Relaxed structures: Pm-3n V3Sb(110) on Pm-3m ZrRh3(110)

2 cells of V3Sb(110) on 3 of ZrRh3(110), with [1-10] along [1-11]; the film is strained by −1.9% and −1.9% in the plane and +1.6% along its normal. The learned potential PET-MAD placed the film on the substrate, for up to three pairs of terminations. DFT then relaxed up to 6 Å on each side of the interface, with the rest of the substrate held and the rest of the film rigid, and the same atoms of each slab alone.

The interface (45 Rh, 16 Sb, 48 V and 15 Zr atoms), relaxed in r2SCAN+rVV10:
124
Lattice="3.9219 5.5464 0 -7.8438 5.5464 0 0 0 40.32" pbc="T T F"
Rh -3.921 5.54 6.844
Rh 0.001 5.54 6.844
Rh -3.921 11.086 6.844
Zr -3.92 2.772 6.915
Zr 0.002 2.772 6.915
Zr -3.92 8.318 6.915
Rh -1.961 4.156 8.089
Rh 1.961 4.156 8.089
Rh -5.882 6.929 8.089
Rh -1.96 6.929 8.089
Rh 1.962 6.929 8.089
Rh -1.961 9.703 8.089
Zr -0.001 0.001 9.524
Rh 0 2.772 9.5
Zr -3.923 5.547 9.524
Zr -0.001 5.547 9.524
Rh -3.922 8.319 9.5
Rh 0 8.319 9.5
Rh -1.961 1.387 10.899
Rh -1.961 4.156 10.899
Rh 1.961 4.156 10.899
Rh -5.883 6.934 10.899
Rh -1.961 6.934 10.899
Rh -1.961 9.702 10.899
Rh 0 0 12.278
Zr -3.922 2.773 12.278
Zr 0 2.773 12.278
Rh -3.922 5.546 12.278
Rh 0 5.546 12.278
Zr -3.922 8.32 12.278
Rh -1.961 1.387 13.664
Rh -5.883 4.16 13.664
Rh -1.961 4.16 13.664
Rh 1.961 4.16 13.664
Rh -5.883 6.933 13.664
Rh -1.961 6.933 13.664
Rh 0.012 2.765 15.039
Zr -3.917 5.532 15.027
Zr -0.005 5.535 15.024
Rh -3.929 8.307 15.034
Rh -0.003 8.31 15.061
Zr -3.92 11.084 15.063
Rh -1.975 4.141 16.427
Rh -1.947 6.896 16.436
Rh 1.944 6.914 16.408
Rh -1.944 9.69 16.411
Rh 1.97 4.166 16.469
Rh -5.875 6.899 16.456
Zr 0.003 2.763 17.648
Zr -3.895 8.299 17.646
Zr -0.013 8.287 17.844
Rh -3.86 5.514 17.868
Rh -0.04 5.53 17.862
Rh 3.902 5.527 17.958
Rh -5.925 4.217 19.155
Rh 1.943 6.864 19.18
Rh -1.907 4.096 19.34
Rh -5.85 6.799 19.303
Rh 1.991 4.201 19.393
Rh -2.016 6.882 19.435
V -3.854 5.262 20.318
V -0.097 5.445 20.311
V 0.234 2.546 20.47
V -4.212 8.177 20.451
V -3.753 10.873 20.841
V 0.258 8.085 21.154
V 2.083 6.601 21.421
V -1.818 9.235 21.381
V -1.334 3.862 21.997
V 1.519 3.884 22.05
V -5.266 6.674 22.045
V -2.41 6.691 21.986
Sb 0.133 1.764 23.047
Sb -3.776 4.58 22.998
Sb 0.023 5.966 23.004
Sb -3.866 8.778 23.042
V -2.346 2.478 23.907
V -6.225 5.249 23.915
V 2.487 5.27 23.924
V -1.394 8.046 23.895
V 0.095 3.882 24.764
V -1.863 5.251 24.781
V -3.831 6.647 24.753
V -5.786 8.024 24.775
V -0.391 1.093 25.62
V -4.314 3.872 25.598
V 0.594 6.642 25.597
V -3.327 9.421 25.617
Sb -1.861 3.175 26.524
Sb 2.06 4.561 26.524
Sb -5.783 5.948 26.524
Sb -1.862 7.334 26.524
V 0.585 2.474 27.429
V -3.337 5.247 27.429
V -0.385 5.263 27.427
V -4.307 8.036 27.427
V 2.059 6.642 28.282
V 0.099 8.027 28.282
V -1.863 9.415 28.282
V -3.823 10.801 28.282
V -1.374 3.865 29.134
V 1.571 3.872 29.134
V -5.296 6.638 29.134
V -2.351 6.645 29.134
Sb 0.097 1.786 30.013
Sb -3.825 4.559 30.013
Sb 0.1 5.95 30.013
Sb -3.822 8.723 30.013
V -2.372 2.457 30.964
V -6.294 5.23 30.964
V 2.567 5.282 30.965
V -1.355 8.055 30.965
V 0.1 3.867 31.733
V -1.863 5.254 31.735
V -3.822 6.64 31.733
V -5.785 8.027 31.735
V -0.354 1.145 32.614
V -4.276 3.918 32.614
V 0.552 6.593 32.615
V -3.37 9.366 32.615
Sb -1.848 3.19 33.569
Sb 2.047 4.543 33.567
Sb -5.769 5.963 33.569
Sb -1.875 7.316 33.567

The strained slab of Pm-3n V3Sb(110) alone (16 Sb and 48 V atoms), relaxed in r2SCAN+rVV10:
64
Lattice="3.9219 5.5464 0 -7.8438 5.5464 0 0 0 26.88" pbc="T T F"
V 0.518 2.34 6.885
V -3.404 5.113 6.885
V -0.317 5.298 6.885
V -4.239 8.071 6.885
V 2.062 6.593 7.741
V 0.098 7.979 7.743
V -1.86 9.367 7.741
V -3.824 10.752 7.743
V -1.36 3.836 8.221
V 1.562 3.803 8.222
V -5.282 6.609 8.221
V -2.36 6.577 8.222
Sb 0.128 1.781 9.443
Sb -3.794 4.554 9.443
Sb 0.073 5.858 9.443
Sb -3.849 8.632 9.443
V -2.361 2.421 10.297
V -6.282 5.194 10.297
V 2.561 5.218 10.297
V -1.36 7.992 10.297
V 0.1 3.819 11.191
V -1.86 5.206 11.19
V -3.822 6.593 11.191
V -5.782 7.979 11.19
V -0.402 1.029 12.002
V -4.324 3.802 12.002
V 0.603 6.61 12.001
V -3.319 9.383 12.001
Sb -1.86 3.126 12.917
Sb 2.061 4.512 12.917
Sb -5.782 5.899 12.917
Sb -1.861 7.285 12.917
V 0.586 2.425 13.821
V -3.336 5.199 13.821
V -0.384 5.214 13.819
V -4.306 7.987 13.819
V 2.06 6.593 14.675
V 0.1 7.979 14.675
V -1.862 9.366 14.675
V -3.822 10.752 14.675
V -1.372 3.817 15.527
V 1.573 3.823 15.527
V -5.294 6.59 15.527
V -2.349 6.596 15.527
Sb 0.098 1.737 16.406
Sb -3.824 4.51 16.406
Sb 0.101 5.901 16.406
Sb -3.821 8.675 16.406
V -2.37 2.408 17.357
V -6.292 5.181 17.357
V 2.569 5.233 17.358
V -1.353 8.006 17.358
V 0.101 3.819 18.126
V -1.862 5.205 18.128
V -3.821 6.592 18.126
V -5.784 7.978 18.128
V -0.353 1.097 19.006
V -4.275 3.87 19.006
V 0.553 6.544 19.008
V -3.369 9.318 19.008
Sb -1.846 3.141 19.961
Sb 2.048 4.494 19.96
Sb -5.768 5.914 19.961
Sb -1.874 7.268 19.96

The interface (45 Rh, 16 Sb, 48 V and 15 Zr atoms), relaxed in r2SCAN+rVV10:
124
Lattice="3.9219 5.5464 0 -7.8438 5.5464 0 0 0 40.32" pbc="T T F"
Rh -1.961 1.417 6.798
Rh -1.958 4.128 6.796
Rh 1.963 4.129 6.796
Rh -5.883 6.964 6.798
Rh -1.961 6.964 6.798
Rh -1.958 9.675 6.796
Zr 0 0.002 8.018
Zr -3.922 5.549 8.018
Zr -0.001 5.549 8.018
Rh -3.921 2.775 8.055
Rh 0.001 2.775 8.055
Rh -3.921 8.322 8.055
Rh -5.883 4.171 9.432
Rh -1.961 4.171 9.432
Rh 1.961 4.172 9.432
Rh -5.882 6.923 9.431
Rh -1.96 6.923 9.431
Rh 1.962 6.923 9.431
Rh 0 0.001 10.812
Zr -3.923 2.776 10.808
Zr -0.001 2.776 10.808
Rh -3.922 5.547 10.812
Rh 0 5.547 10.812
Zr -3.923 8.322 10.808
Rh -1.961 1.387 12.185
Rh -5.883 4.16 12.185
Rh -1.961 4.16 12.185
Rh 1.961 4.16 12.185
Rh -5.883 6.933 12.185
Rh -1.961 6.933 12.185
Zr 0 0 13.571
Rh -3.922 2.773 13.571
Rh 0 2.773 13.571
Zr -3.922 5.546 13.571
Zr 0 5.546 13.571
Rh -3.922 8.32 13.571
Rh 1.948 4.154 14.949
Rh -1.956 1.395 14.967
Rh -1.959 4.163 14.951
Rh -5.88 6.936 14.955
Rh -1.967 6.936 14.957
Rh -1.961 9.699 14.961
Zr -3.91 2.776 16.296
Rh -3.917 5.545 16.325
Rh 0.001 5.549 16.302
Rh 3.915 5.546 16.297
Zr -0.011 2.776 16.361
Zr -3.925 8.316 16.352
Rh -1.944 1.431 17.801
Rh 1.919 4.118 17.794
Rh -1.922 4.182 17.808
Rh -5.857 6.935 17.787
Rh -1.99 6.91 17.806
Rh -1.945 9.64 17.753
Zr 0.062 5.634 18.932
Zr -3.903 11.024 18.858
Zr -3.979 5.448 19.012
Rh -3.889 2.775 19.186
Rh -3.949 8.305 19.352
Rh -0.055 2.644 19.478
V -5.859 7.195 20.392
V -2.028 7.252 20.39
V -1.721 4.193 20.47
V 1.883 4.345 20.549
V -2.025 1.619 21.203
V -6.027 4.44 21.195
V -3.96 3.152 21.425
V -0.06 0.4 21.502
V -3.425 5.807 21.929
V -0.541 5.803 22.014
V -4.478 8.663 22.024
V 0.467 3.103 22.11
Sb -5.831 6.546 23.049
Sb -2.042 7.9 23.042
Sb -1.968 3.753 23.104
Sb 1.888 5.166 23.118
V -0.484 1.673 23.963
V -4.437 4.447 23.951
V 0.422 7.241 23.958
V -3.464 10.027 23.959
V 1.924 3.066 24.822
V -0.045 4.468 24.835
V -1.997 5.854 24.826
V -3.954 7.244 24.837
V -6.42 5.854 25.639
V -1.504 8.631 25.632
V -2.507 3.074 25.665
V 2.417 5.864 25.679
Sb -0.041 2.389 26.576
Sb -3.963 5.162 26.576
Sb -0.041 6.548 26.576
Sb -3.963 9.321 26.576
V -1.517 4.461 27.481
V 1.436 4.477 27.479
V -5.439 7.235 27.481
V -2.486 7.25 27.479
V -0.042 0.309 28.334
V -2.002 1.695 28.334
V -3.964 3.083 28.334
V -5.924 4.468 28.334
V 0.447 3.08 29.186
V -3.475 5.853 29.186
V -0.53 5.859 29.187
V -4.452 8.632 29.187
Sb -2.004 3.773 30.065
Sb 1.921 5.164 30.066
Sb -5.926 6.546 30.065
Sb -2.001 7.937 30.066
V -0.551 1.671 31.016
V -4.473 4.444 31.016
V 0.466 7.269 31.017
V -3.456 10.043 31.017
V 1.921 3.081 31.786
V -0.042 4.468 31.788
V -2.001 5.855 31.786
V -3.964 7.241 31.788
V -2.455 3.133 32.666
V 2.373 5.807 32.668
V -6.377 5.906 32.666
V -1.549 8.581 32.668
Sb -0.027 2.404 33.621
Sb -3.949 5.177 33.621
Sb -0.054 6.531 33.619
Sb -3.976 9.304 33.619
